Relaxed structures from a DFT study of one Y atom on free-standing monolayer 1H-TaS2 with one S vacancy in the upper face

They can include metastable forms and reference structures, such as a clean host or a free molecule. Learned potentials proposed many of the starting structures, and made any amorphous part.

A slab (S31Ta16Y), relaxed in rev-vdW-DF2:
48
Lattice="13.3021 0 0 -6.6511 11.52 0 0 0 17" pbc="T T F"
S 13.255 0.034 6.447
S 9.933 0.007 6.542
S -1.685 2.923 6.542
S 1.665 2.935 6.536
S 4.947 8.621 6.536
S 0 5.782 6.621
S -4.956 8.617 6.562
S 1.649 8.64 6.62
S -1.675 8.654 6.638
S -3.283 11.513 6.563
S 6.647 0.009 6.675
S 4.979 2.907 6.66
S 8.287 2.901 6.651
S -3.33 5.768 6.675
S 3.329 5.764 6.693
S 6.628 5.764 6.66
Ta 1.64 0.947 7.947
Ta 6.656 9.636 7.947
Ta 11.606 0.985 8.016
Ta -0.016 3.825 8.135
Ta 3.335 9.629 8.137
Ta 4.968 0.979 8.196
Ta 8.368 0.976 8.2
Ta 3.279 3.796 8.214
Ta 6.655 3.844 8.232
Ta 9.994 3.794 8.2
Ta -1.626 6.745 8.208
Ta 8.291 6.739 8.196
Ta 1.623 6.751 8.216
Ta 5.008 6.794 8.214
Ta -3.348 9.618 8.17
Ta 0.003 9.565 8.209
S 3.262 0.049 9.743
S 6.656 0.017 9.739
S 10.085 0.008 9.709
S 1.561 2.74 9.701
S -1.61 2.792 9.708
S 9.97 5.756 9.738
S 8.245 8.68 9.745
S 5.063 8.809 9.702
S 4.967 2.892 9.778
S 8.316 2.885 9.778
S -0.005 5.715 9.764
S 3.327 5.765 9.752
S 6.635 5.782 9.777
S -1.713 8.675 9.77
S 1.704 8.677 9.766
Y -5.796 11.033 10.553

A slab (S31Ta16Y), relaxed in rev-vdW-DF2:
48
Lattice="13.3021 0 0 -6.6511 11.52 0 0 0 17" pbc="T T F"
S 0.004 0.019 6.441
S 11.607 2.92 6.54
S 8.326 8.597 6.548
S 1.655 2.902 6.557
S -0.013 5.763 6.623
S -1.667 8.623 6.64
S 1.651 8.626 6.634
S 4.925 8.599 6.575
S -3.319 11.515 6.553
S 3.263 11.495 6.56
S 4.979 2.881 6.661
S 8.287 2.885 6.683
S 3.303 5.745 6.673
S 6.633 5.747 6.665
S 9.949 5.75 6.705
S -0.026 11.516 6.684
Ta 6.628 9.63 7.947
Ta 11.636 0.941 7.958
Ta 1.653 0.957 8.027
Ta -0.011 3.812 8.145
Ta -3.358 9.616 8.138
Ta 8.344 0.94 8.207
Ta 4.922 0.959 8.209
Ta 3.286 3.792 8.211
Ta 6.619 3.836 8.244
Ta 10.01 3.769 8.226
Ta -1.625 6.712 8.222
Ta 1.619 6.731 8.216
Ta 4.975 6.716 8.205
Ta 8.265 6.752 8.221
Ta 0.012 9.554 8.215
Ta 3.314 9.606 8.176
S 6.616 0.003 9.746
S 11.722 2.723 9.716
S 1.585 2.773 9.714
S 5.031 8.664 9.744
S 8.21 8.791 9.697
S -3.465 11.514 9.712
S 10.024 0.03 9.765
S 4.951 2.865 9.788
S 8.302 2.871 9.778
S -0.009 5.698 9.778
S 3.303 5.736 9.758
S 6.629 5.769 9.792
S 9.95 5.753 9.757
S -1.726 8.662 9.754
S 1.689 8.65 9.787
Y 5.782 11.008 10.559

A slab (S31Ta16Y), relaxed in rev-vdW-DF2:
48
Lattice="13.3021 0 0 -6.6511 11.52 0 0 0 17" pbc="T T F"
Y 0.063 0.874 6.592
S 4.965 2.864 7
S 8.323 2.856 6.992
S -0.002 5.735 7.045
S 6.644 5.747 7
S 9.959 5.745 7.03
S 3.335 5.754 7.043
S -1.705 8.641 7.03
S 1.692 8.64 7.04
S -0.011 11.512 6.982
S 3.09 0.01 7.139
S -1.623 2.823 7.124
S -5.006 8.692 7.06
S 4.99 8.693 7.068
S 3.521 11.512 7.134
S 1.641 2.855 7.151
Ta 6.649 3.837 8.544
Ta 4.975 0.966 8.553
Ta 8.31 0.963 8.552
Ta 9.948 3.831 8.602
Ta 3.352 3.851 8.624
Ta -1.682 6.701 8.593
Ta 1.666 6.706 8.604
Ta 5.03 6.682 8.606
Ta 8.265 6.683 8.596
Ta -3.288 9.562 8.645
Ta -0.009 9.619 8.572
Ta -0.011 3.947 8.698
Ta 3.273 9.562 8.659
Ta 6.643 9.148 8.797
S 0.007 0.012 9.032
Ta 2.08 1.198 9.105
Ta 11.221 1.166 9.063
S 6.641 0.018 10.109
S 5.018 2.856 10.137
S 8.28 2.858 10.129
S 9.952 5.751 10.148
S 6.65 5.688 10.166
S -0.012 5.838 10.202
S 3.342 5.766 10.166
S -1.632 8.613 10.163
S 1.611 8.619 10.174
S -4.897 8.573 10.292
S 4.887 8.579 10.3
S -1.655 3.056 10.382
S 1.634 3.083 10.408
S -3.16 11.391 10.386
S 3.145 11.41 10.383

A slab (S31Ta16Y), relaxed in rev-vdW-DF2:
48
Lattice="13.3021 0 0 -6.6511 11.52 0 0 0 17" pbc="T T F"
Y 5.367 10.785 6.349
S 9.837 0.045 7.301
S -1.636 2.87 7.334
S 4.954 8.503 7.304
S 1.645 8.63 7.35
S -4.983 8.676 7.342
S 3.344 0.012 7.425
S 6.613 0.024 7.419
S 1.681 2.89 7.429
S 4.993 2.883 7.397
S 8.291 2.9 7.379
S 0.015 5.727 7.394
S 3.328 5.716 7.425
S 6.651 5.733 7.38
S 9.969 5.76 7.382
S -1.685 8.668 7.397
S 0.079 0.05 8.326
Ta 9.98 3.812 8.923
Ta -1.653 6.724 8.934
Ta 8.279 6.738 8.926
Ta 3.276 9.58 8.91
Ta 4.98 1.014 9.004
Ta 8.308 0.984 8.962
Ta 11.36 1.117 9.018
Ta -0.018 3.832 8.974
Ta 3.368 3.802 9.006
Ta 6.635 3.83 8.955
Ta 1.666 6.737 8.953
Ta 5.004 6.709 8.965
Ta 6.639 9.284 9.024
Ta -3.336 9.593 8.978
Ta 0.021 9.598 8.95
Ta 2.001 1.145 9.127
S 8.322 2.899 10.508
S 0 5.764 10.511
S 3.327 5.77 10.521
S 6.667 5.757 10.51
S 9.964 5.754 10.466
S -1.656 8.635 10.51
S 1.674 8.648 10.507
S 0.01 11.517 10.52
S -1.663 2.903 10.578
S 5.032 2.904 10.578
S 1.636 2.963 10.643
S -4.966 8.633 10.579
S 4.929 8.65 10.556
S 3.301 11.473 10.551
S -3.258 11.461 10.651

A slab (S31Ta16Y), relaxed in rev-vdW-DF2:
48
Lattice="13.3021 0 0 -6.6511 11.52 0 0 0 17" pbc="T T F"
Y 4.952 10.546 6.183
S 0.138 0.081 7.423
S 3.344 0.049 7.628
S 6.621 0.034 7.606
S 9.856 0.092 7.581
S 1.712 2.876 7.623
S 11.618 2.88 7.563
S 3.34 5.722 7.602
S 9.953 5.747 7.589
S 0.011 5.777 7.611
S 5.006 8.494 7.573
S -1.647 8.643 7.612
S 1.643 8.63 7.581
S 8.303 8.626 7.562
S 4.97 2.875 7.676
S 8.289 2.893 7.682
S 6.65 5.738 7.682
Ta 11.726 0.932 9.069
Ta 0.005 3.809 9.136
Ta -3.341 9.614 9.139
Ta 3.318 9.595 9.126
Ta 6.668 9.686 9.066
Ta 1.595 0.923 9.151
Ta 5.027 0.964 9.231
Ta 8.22 0.958 9.24
Ta 3.341 3.881 9.229
Ta 9.985 3.868 9.192
Ta 4.942 6.648 9.234
Ta -1.696 6.699 9.161
Ta 1.715 6.704 9.167
Ta 8.349 6.714 9.191
Ta 0.02 9.653 9.168
Ta 6.625 3.822 9.27
S 10.077 0.014 10.638
S 5.048 8.723 10.642
S 3.243 -0.001 10.723
S 1.621 2.816 10.724
S 11.675 2.781 10.677
S 0.002 5.758 10.698
S -1.667 8.644 10.7
S 1.677 8.649 10.703
S 8.242 8.728 10.677
S 4.945 2.864 10.809
S 8.347 2.884 10.778
S -3.32 5.766 10.773
S 3.297 5.77 10.815
S 6.666 5.795 10.774
S -0.015 11.493 10.817

A slab (S31Ta16Y), relaxed in rev-vdW-DF2:
48
Lattice="13.3021 0 0 -6.6511 11.52 0 0 0 17" pbc="T T F"
S -1.654 3.055 6.618
S 1.635 3.083 6.591
S -3.158 11.39 6.613
S 3.147 11.411 6.617
S -4.897 8.573 6.708
S 4.891 8.58 6.699
S 6.652 5.688 6.833
S -0.01 5.838 6.797
S 3.344 5.767 6.832
S -1.63 8.613 6.835
S 1.613 8.62 6.825
S 6.642 0.018 6.89
S 5.02 2.856 6.861
S 8.282 2.858 6.87
S 9.954 5.751 6.851
Ta 2.082 1.198 7.893
Ta 11.222 1.166 7.939
S 0.009 0.013 7.969
Ta 6.644 9.148 8.205
Ta -0.009 3.948 8.301
Ta 3.275 9.563 8.34
Ta 4.977 0.967 8.445
Ta 8.311 0.963 8.447
Ta 9.95 3.831 8.397
Ta 3.354 3.852 8.374
Ta -1.681 6.702 8.406
Ta 1.668 6.707 8.395
Ta 5.031 6.683 8.393
Ta 8.267 6.683 8.402
Ta -3.287 9.561 8.354
Ta -0.007 9.619 8.427
Ta 6.651 3.837 8.454
S 1.643 2.857 9.848
S 3.092 0.01 9.861
S -1.621 2.823 9.876
S -5.004 8.691 9.94
S 4.991 8.692 9.932
S 3.521 11.512 9.866
S 4.966 2.865 9.998
S 8.324 2.857 10.007
S -0.001 5.736 9.955
S 6.646 5.746 9.998
S 9.961 5.745 9.969
S 3.337 5.755 9.956
S -1.703 8.642 9.969
S 1.694 8.64 9.959
S -0.01 11.512 10.016
Y 0.067 0.877 10.409

A slab (S31Ta16Y), relaxed in rev-vdW-DF2:
48
Lattice="13.3021 0 0 -6.6511 11.52 0 0 0 17" pbc="T T F"
S -1.642 3.088 6.622
S -4.779 8.554 6.621
S 4.804 8.551 6.596
S 3.186 11.414 6.622
S 1.677 2.986 6.713
S -3.217 11.469 6.726
S 5.061 2.909 6.844
S 3.338 5.731 6.842
S 0.003 5.809 6.835
S -1.614 8.62 6.846
S 1.597 8.601 6.806
S 6.655 0.019 6.862
S 8.329 2.91 6.882
S 6.698 5.737 6.871
S 9.966 5.754 6.898
Ta 11.259 1.215 7.935
Ta 6.662 9.109 7.891
S 6.653 11.497 7.955
Ta 2.055 1.187 8.227
Ta 3.237 9.545 8.308
Ta 5.004 1.013 8.414
Ta 8.319 0.978 8.407
Ta 3.388 3.814 8.405
Ta 0.018 3.902 8.351
Ta -1.675 6.711 8.436
Ta 1.69 6.714 8.404
Ta 5.001 6.681 8.384
Ta -3.263 9.579 8.367
Ta 0.017 9.619 8.416
Ta 6.664 3.834 8.465
Ta 9.983 3.837 8.456
Ta 8.312 6.72 8.455
S -1.547 2.706 9.869
S 1.625 2.847 9.949
S 5.01 8.664 9.85
S 8.193 8.833 9.866
S 3.415 11.506 9.88
S 6.667 0.014 9.98
S 5.008 2.885 10.009
S 8.351 2.876 10.016
S 0.025 5.731 9.97
S 3.346 5.747 9.968
S -3.315 5.767 10.026
S 6.664 5.781 10.008
S 1.694 8.646 9.964
S -1.673 8.668 9.98
S -3.37 11.498 9.956
Y 5.951 11.014 10.404

A slab (S31Ta16Y), relaxed in rev-vdW-DF2:
48
Lattice="13.3021 0 0 -6.6511 11.52 0 0 0 17" pbc="T T F"
S 6.176 8.105 5.704
S -3.884 9.113 6.086
Ta 8.002 7.704 7.112
S 3.33 0.321 7.304
Y 4.662 9.402 7.307
S 1.636 3.096 7.516
S -1.315 8.558 7.458
S 11.453 3.02 7.634
S 6.656 0.08 7.689
S 4.97 2.983 7.734
S 0.039 5.817 7.671
S 8.192 2.95 7.79
S 9.731 5.95 7.806
S 9.846 0.019 7.857
S 3.348 5.923 7.857
S 1.894 8.718 7.919
S 6.57 5.771 8.006
S 6.477 11.311 8.245
Ta -3.133 9.737 8.474
Ta 1.639 1.178 8.906
Ta 4.904 1.006 9.173
Ta 11.475 1.245 9.213
Ta -0.079 3.876 9.196
Ta -1.636 6.747 9.19
Ta -0.036 9.683 9.236
Ta 3.26 3.857 9.289
Ta 9.841 3.894 9.342
S 8.059 8.734 9.265
Ta 8.2 1.046 9.37
Ta 1.565 6.714 9.387
Ta 6.543 3.799 9.452
Ta 4.871 6.444 9.652
Ta 8.199 6.393 9.807
S 4.981 8.796 9.879
Ta 2.842 9.878 9.92
S -3.618 11.367 10.371
S -1.958 8.762 10.511
S 1.538 2.775 10.72
S 6.474 0.024 10.83
S -1.695 2.981 10.848
S -0.119 5.745 10.842
S 4.81 2.758 10.882
S 8.255 2.903 10.978
S 3.123 5.663 11.047
S -3.208 5.827 11.028
S 10.051 0.293 11.087
S 1.35 8.567 11.121
S 6.498 5.624 11.296

A slab (S31Ta16Y), relaxed in rev-vdW-DF2:
48
Lattice="13.3021 0 0 -6.6511 11.52 0 0 0 17" pbc="T T F"
S -4.715 9.604 6.147
S 5.534 7.956 6.441
Ta 7.86 7.538 6.98
S -1.546 8.664 7.097
S 3.415 0.404 7.154
S 3.189 5.748 7.215
S 1.529 2.978 7.321
S -0.058 5.771 7.284
S 6.711 0.084 7.378
S 5.016 2.933 7.37
S 6.701 5.418 7.354
S 9.804 5.871 7.387
S 1.75 8.734 7.413
S 8.343 2.816 7.465
S 11.609 2.831 7.55
S 3.588 11.429 7.599
Y 6.181 10.163 7.65
Ta -3.256 9.818 8.318
Ta 4.965 6.544 8.603
Ta -1.687 6.796 8.815
Ta 4.995 1.051 8.926
Ta 1.895 1.236 8.92
Ta 3.316 3.887 8.883
Ta 1.574 6.746 8.86
Ta -0.067 9.663 8.864
Ta 9.881 3.858 9.042
Ta -0.048 3.983 8.979
Ta 8.297 0.954 9.051
Ta 6.636 3.75 9.063
S 8.044 8.67 9.121
Ta 2.991 9.702 9.272
Ta 11.345 1.242 9.411
Ta 8.224 6.251 9.357
S 5.049 8.718 9.737
S 0.014 0.089 9.84
S -1.946 8.757 10.204
S 3.299 5.893 10.345
S -3.377 11.403 10.305
S 1.666 3.008 10.53
S -0.062 5.902 10.47
S -0.098 11.517 10.508
S 4.876 2.884 10.553
S 8.277 2.868 10.645
S 6.343 5.755 10.618
S 1.401 8.618 10.61
S -3.187 5.881 10.653
S -1.684 3.136 10.755
S 9.835 0.033 10.853

A slab (S31Ta16Y), relaxed in rev-vdW-DF2:
48
Lattice="13.3021 0 0 -6.6511 11.52 0 0 0 17" pbc="T T F"
S 1.631 3.098 6.614
S -4.805 8.564 6.594
S 4.789 8.571 6.613
S -3.167 11.411 6.601
S -1.679 2.991 6.714
S 3.225 11.49 6.716
S 6.66 0.028 6.843
S 8.256 2.919 6.835
S 9.967 5.746 6.837
S 0 5.815 6.833
S -1.589 8.606 6.793
S 1.621 8.627 6.835
S 4.985 2.923 6.868
S 3.338 5.761 6.893
S 6.615 5.75 6.866
Ta 2.069 1.22 7.907
Ta 6.641 9.126 7.898
S -6.636 11.517 7.965
Ta 11.255 1.189 8.231
Ta -0.021 3.907 8.35
Ta -3.226 9.549 8.297
Ta 5 0.986 8.39
Ta 8.297 1.021 8.403
Ta 3.327 3.836 8.443
Ta 9.921 3.834 8.4
Ta -1.689 6.728 8.4
Ta 1.674 6.724 8.43
Ta 4.998 6.734 8.442
Ta 8.307 6.703 8.383
Ta -0.014 9.631 8.403
Ta 3.263 9.595 8.353
Ta 6.652 3.846 8.454
S 1.556 2.702 9.858
S -1.625 2.86 9.946
S -5.008 8.692 9.853
S 5.103 8.838 9.856
S -3.387 11.517 9.859
S 3.368 11.51 9.949
S 6.644 0.024 9.97
S 4.964 2.885 10.002
S 8.304 2.894 9.999
S -0.017 5.739 9.965
S 3.319 5.773 10.013
S 6.642 5.79 9.998
S 9.96 5.763 9.966
S -1.683 8.658 9.959
S 1.679 8.678 9.968
Y -5.902 11.073 10.406

A slab (S31Ta16Y), relaxed in rev-vdW-DF2:
48
Lattice="13.3021 0 0 -6.6511 11.52 0 0 0 17" pbc="T T F"
S 4.983 3.09 6.37
S 0.176 11.343 6.383
S 3.341 11.445 6.473
S 8.307 2.919 6.606
S -1.609 2.962 6.623
S 3.295 5.859 6.613
S 1.665 8.59 6.628
S 5 8.624 6.602
S -0.04 5.786 6.728
S 6.659 5.77 6.659
S 9.963 5.751 6.732
S -4.922 8.653 6.766
S -1.765 8.668 6.815
S -3.33 11.403 6.778
S 1.668 2.777 6.923
Ta 5.232 1.094 7.577
Ta 11.366 1.059 8.006
Ta 8.344 0.972 8.087
S 0.297 0.164 8.162
Ta 6.579 3.813 8.165
Ta 9.937 3.78 8.243
Ta 3.311 4.055 8.168
Ta 5.003 6.697 8.23
Ta 6.593 9.303 8.234
Ta 0.041 9.572 8.186
Ta 3.321 9.579 8.175
Ta -0.015 3.95 8.316
Ta 8.266 6.649 8.288
Ta -1.71 6.7 8.323
Ta 1.632 6.76 8.265
Ta -3.401 9.583 8.519
Ta 2.644 1.187 8.706
S 6.548 0.063 9.525
S 4.723 2.544 9.543
S 8.209 2.805 9.731
S 3.358 11.511 9.728
S 11.637 2.825 9.84
S 6.583 5.659 9.808
S 9.926 5.682 9.85
S 3.341 5.81 9.818
S 1.671 8.687 9.796
S 4.935 8.661 9.839
S -0.022 5.821 9.886
S 8.199 8.513 9.919
S -1.63 8.686 9.889
S 1.641 3.128 10.048
Y 0.221 1.062 10.63
S -3.982 11.242 10.55

A slab (S31Ta16Y), relaxed in rev-vdW-DF2:
48
Lattice="13.3021 0 0 -6.6511 11.52 0 0 0 17" pbc="T T F"
Y 5.846 10.784 6.369
S -5.072 9.335 6.45
S 4.765 8.522 6.951
S 6.698 0.072 7.149
S 3.382 0.152 7.081
S -1.682 8.578 7.111
S 1.603 8.617 7.113
S 10.027 0.018 7.159
S 1.62 2.905 7.161
S 5.046 2.979 7.192
S -0.034 5.718 7.204
S 3.293 5.71 7.183
S -1.638 2.848 7.272
S 8.33 2.998 7.269
S 9.874 5.808 7.476
S 6.812 6.145 7.456
Ta 6.946 8.625 8.295
Ta -3.344 9.664 8.481
Ta 5.03 1.026 8.712
Ta 1.617 6.716 8.735
Ta 3.227 9.546 8.683
Ta -0.003 9.64 8.676
Ta 8.35 1.013 8.756
Ta 1.895 1.146 8.767
Ta 0.018 3.844 8.825
Ta 3.356 3.825 8.771
Ta 6.643 3.904 8.835
Ta 4.799 6.614 8.833
Ta -1.616 6.688 8.814
S 6.66 11.169 8.836
Ta 9.984 3.797 8.913
Ta 11.42 1.137 8.993
Ta 8.321 6.43 9.422
S 5.083 8.676 10.078
S -4.884 8.691 10.221
S -1.733 8.704 10.185
S -3.299 11.446 10.235
S 6.657 0.005 10.268
S 4.987 2.856 10.341
S 1.623 8.651 10.271
S 1.685 2.867 10.398
S 8.28 2.853 10.395
S 3.228 5.725 10.386
S 0.047 5.772 10.372
S 3.286 11.421 10.376
S -1.587 2.892 10.527
S 6.47 5.646 10.631
S -3.082 5.686 10.617
